Relaxed structures from a DFT study of anatase TiO2 with 1 Al for Ti and 1 interstitial Li in 8 formula units; lowest arrangement found, stress-free

They can include metastable forms, forms that only their symmetry keeps from distorting, and reference structures, such as a clean host or a free molecule. Many lattices were held, and may come from another functional. Learned potentials proposed many of the starting structures, and made any amorphous part.

A crystal, started in the anatase structure (AlLiTi7O16), loosely relaxed in PBEsol with the lattice free:
{"group": "Cm", "cell": {"a": 7.612, "b": 7.574, "c": 9.352, "beta": 90.13}, "sites": [["Al", "2a", 0.2482, 0.5, 0.7445], ["Li", "2a", 0.0005, 0, 0.947], ["O", "2a", 0.0014, 0, 0.2903], ["O", "2a", 0.002, 0.5, 0.2873], ["O", "2a", 0.0058, 0.5, 0.7088], ["O", "2a", 0.2498, 0.5, 0.9512], ["O", "2a", 0.2524, 0.5, 0.5421], ["O", "2a", 0.2525, 0, 0.9587], ["O", "2a", 0.2527, 0, 0.5383], ["O", "2a", 0.5, 0.5, 0.7164], ["O", "4b", 0.0009, 0.2345, 0.0338], ["O", "4b", 0.0022, 0.2495, 0.4585], ["O", "4b", 0.2514, 0.2515, 0.2059], ["O", "4b", 0.2527, 0.2505, 0.7872], ["Ti", "2a", 0.0068, 0.5, 0.5001], ["Ti", "2a", 0.2624, 0, 0.7411], ["Ti", "2a", 0.4979, 0.5, 0.5081], ["Ti", "4b", 0.0012, 0.2484, 0.2514], ["Ti", "4b", 0.2502, 0.2511, 0.9933]]}

A crystal, started in the anatase structure (AlLiTi7O16), relaxed in PBEsol with the lattice free:
{"group": "P222", "cell": {"a": 5.345, "b": 5.362, "c": 9.421}, "sites": [["Al", "1c", 0, 0.5, 0], ["Li", "1e", 0.5, 0.5, 0], ["O", "2q", 0, 0, 0.2908], ["O", "2r", 0.5, 0, 0.2076], ["O", "2s", 0, 0.5, 0.2035], ["O", "2t", 0.5, 0.5, 0.2889], ["O", "4u", 0.2493, 0.251, 0.5414], ["O", "4u", 0.2535, 0.258, 0.9627], ["Ti", "1b", 0.5, 0, 0], ["Ti", "1d", 0, 0, 0.5], ["Ti", "1h", 0.5, 0.5, 0.5], ["Ti", "4u", 0.2449, 0.2514, 0.7509]]}

A crystal, started in the anatase structure (AlLiTi7O16), relaxed in r2SCAN+rVV10 with the lattice free:
{"group": "P222", "cell": {"a": 5.346, "b": 5.367, "c": 9.388}, "sites": [["Al", "1c", 0, 0.5, 0], ["Li", "1e", 0.5, 0.5, 0], ["O", "2q", 0, 0, 0.29], ["O", "2r", 0.5, 0, 0.2079], ["O", "2s", 0, 0.5, 0.2032], ["O", "2t", 0.5, 0.5, 0.2879], ["O", "4u", 0.2492, 0.2511, 0.5411], ["O", "4u", 0.2532, 0.2587, 0.9638], ["Ti", "1b", 0.5, 0, 0], ["Ti", "1d", 0, 0, 0.5], ["Ti", "1h", 0.5, 0.5, 0.5], ["Ti", "4u", 0.2445, 0.2516, 0.7514]]}

A crystal, started in the anatase structure (AlLiTi7O16), relaxed in LDA with the lattice free:
{"group": "P222", "cell": {"a": 5.303, "b": 5.32, "c": 9.333}, "sites": [["Al", "1c", 0, 0.5, 0], ["Li", "1e", 0.5, 0.5, 0], ["O", "2q", 0, 0, 0.2903], ["O", "2r", 0.5, 0, 0.208], ["O", "2s", 0, 0.5, 0.2038], ["O", "2t", 0.5, 0.5, 0.2884], ["O", "4u", 0.2493, 0.251, 0.541], ["O", "4u", 0.2536, 0.2584, 0.9633], ["Ti", "1b", 0.5, 0, 0], ["Ti", "1d", 0, 0, 0.5], ["Ti", "1h", 0.5, 0.5, 0.5], ["Ti", "4u", 0.245, 0.2513, 0.7509]]}
